Relaxed surfaces of Sc3Mn2Ga6 (Pnma)

Miller indices refer to the conventional cell with roughly a = 8.1 Å, b = 8.5 Å, c = 10.6 Å. A slab's termination, or an adsorbate's site, needn't be the most stable one. Unless it was free, the lattice is the bulk crystal's, which may come from another functional.

A (011) slab with H added as an adsorbate (Ga48HMn16Sc24, net moment 0.5 μB), relaxed in RPBE with the first 66 atoms held:
89
Lattice="8.175 0 0 0 13.8059 0 0 0 28.0511" pbc="T T F"
Ga 5.101 2.391 6.37
Ga 7.162 9.294 6.37
Mn 6.634 0.179 6.563
Mn 5.629 7.082 6.563
Ga 0.786 0.952 6.813
Sc 3.601 4.835 6.778
Ga 3.302 7.855 6.813
Sc 0.487 11.738 6.778
Ga 6.531 4.777 7.121
Ga 5.731 11.68 7.122
Ga 0.917 3.889 7.446
Ga 3.17 10.792 7.446
Mn 2.88 2.136 7.856
Mn 1.207 9.038 7.856
Mn 7.06 2.364 8.111
Mn 5.203 9.267 8.111
Ga 1.653 6.457 8.447
Ga 2.435 13.36 8.447
Ga 4.988 0.509 8.46
Ga 7.275 7.412 8.46
Ga 4.895 3.646 9.086
Ga 7.368 10.549 9.086
Sc 4.607 6.604 9.304
Sc 7.656 13.507 9.304
Mn 2.524 4.237 9.562
Mn 1.563 11.14 9.562
Ga 0.948 2.181 9.76
Ga 3.139 9.084 9.76
Sc 7.813 4.918 10.108
Sc 4.449 11.821 10.108
Ga 6.492 2.34 10.743
Ga 5.77 9.243 10.743
Sc 3.574 1.565 10.785
Sc 0.514 8.468 10.785
Ga 2.275 6.215 11.13
Ga 1.813 13.118 11.13
Ga 6.362 6.751 11.58
Ga 5.9 13.654 11.58
Sc 4.601 4.498 11.925
Sc 7.661 11.401 11.925
Ga 1.683 3.724 11.967
Ga 2.405 10.627 11.967
Sc 0.362 1.146 12.602
Sc 3.726 8.049 12.602
Ga 7.227 3.883 12.949
Ga 5.036 10.786 12.949
Mn 5.651 1.826 13.148
Mn 6.612 8.729 13.148
Sc 0.519 6.363 13.406
Sc 3.568 13.266 13.406
Ga 3.324 2.392 13.617
Ga 0.763 9.295 13.617
Ga 5.765 6.485 14.187
Ga 6.497 13.388 14.187
Ga 3.137 5.497 14.256
Ga 0.95 12.4 14.256
Mn 1.145 3.645 14.613
Mn 2.943 10.548 14.613
Mn 5.232 3.934 14.847
Mn 7.03 10.837 14.847
Ga 7.225 2.083 15.203
Ga 5.038 8.986 15.203
Ga 1.678 1.095 15.273
Ga 2.41 7.998 15.273
Ga 7.412 5.187 15.842
Ga 4.851 12.09 15.842
Sc 4.538 1.241 16.012
Sc 7.7 8.139 16.043
Mn 2.54 12.668 16.245
Mn 1.555 5.771 16.298
Ga 0.967 10.631 16.428
Ga 3.168 3.768 16.458
Sc 4.491 6.419 16.912
Sc 7.791 13.259 16.889
Sc 0.609 3.067 17.457
Sc 3.511 9.945 17.491
Ga 5.83 3.996 17.667
Ga 6.381 10.884 17.661
Ga 2.099 0.709 17.967
Ga 6.434 1.503 18.121
Ga 1.954 7.604 18.073
Ga 5.918 8.37 18.339
Sc 7.713 6.133 18.527
Sc 4.542 13.185 18.63
Ga 1.842 11.956 18.698
Ga 2.29 5.006 18.752
Sc 0.283 9.645 19.021
Sc 3.842 2.538 19.083
H 4.328 0.835 20.038
